Relaxed surfaces of Ta5N8K2 (P2/m)

Miller indices refer to the conventional cell with roughly a = 5.4 Å, b = 3.1 Å, c = 11.4 Å, beta = 100.2°. A slab's termination, or an adsorbate's site, needn't be the most stable one. Unless it was free, the lattice is the bulk crystal's, which may come from another functional.

A (001) slab (4 K, 16 N and 10 Ta atoms), relaxed in r2SCAN with the first 18 atoms held:
30
Lattice="5.392 0 0 0 6.2293 0 0 0 26.8476" pbc="T T F"
Ta 4.58 1.557 10.811
Ta 4.58 4.672 10.811
Ta 1.965 0 11.109
Ta 1.965 3.115 11.109
N 3.752 0 12.1
N 3.752 3.115 12.1
N 0.921 1.557 12.207
N 0.921 4.672 12.207
Ta 0 0 13.424
Ta 0 3.115 13.424
N 4.471 1.557 14.641
N 4.471 4.672 14.641
N 1.64 0 14.748
N 1.64 3.115 14.748
Ta 3.427 0 15.738
Ta 3.427 3.115 15.738
Ta 0.812 1.557 16.037
Ta 0.812 4.672 16.037
K 1.592 0 7.808
K 3.722 3.115 7.814
N 0.143 0 9.949
N 2.769 1.556 9.947
N 0.12 3.115 9.916
N 2.769 4.673 9.947
N 5.272 0 16.932
N 2.623 1.558 16.901
N 5.249 3.115 16.899
N 2.623 4.671 16.901
K 1.67 0 19.033
K 3.8 3.115 19.04

A (001) slab with O added as an adsorbate (4 K, 16 N, 1 O and 10 Ta atoms), relaxed in r2SCAN with the first 20 atoms held:
31
Lattice="5.392 0 0 0 6.2293 0 0 0 26.8476" pbc="T T F"
K 1.592 0 6.558
K 3.722 3.115 6.564
N 0.143 0 8.699
N 2.769 1.556 8.697
N 0.12 3.115 8.666
N 2.769 4.673 8.697
Ta 4.58 1.557 9.561
Ta 4.58 4.672 9.561
Ta 1.965 0 9.859
Ta 1.965 3.115 9.859
N 3.752 0 10.85
N 3.752 3.115 10.85
N 0.921 1.557 10.957
N 0.921 4.672 10.957
Ta 0 0 12.174
Ta 0 3.115 12.174
N 4.471 1.557 13.391
N 4.471 4.672 13.391
N 1.64 0 13.498
N 1.64 3.115 13.498
Ta 3.338 3.154 14.441
Ta 3.34 6.187 14.434
Ta 0.782 1.551 14.809
N 2.599 1.557 15.584
N 2.748 4.674 15.657
N 5.196 0.098 15.806
N 5.197 3.025 15.775
Ta 0.804 4.672 16.046
O 0.939 4.632 17.892
K 0.696 1.712 18.021
K 3.601 4.893 18.086
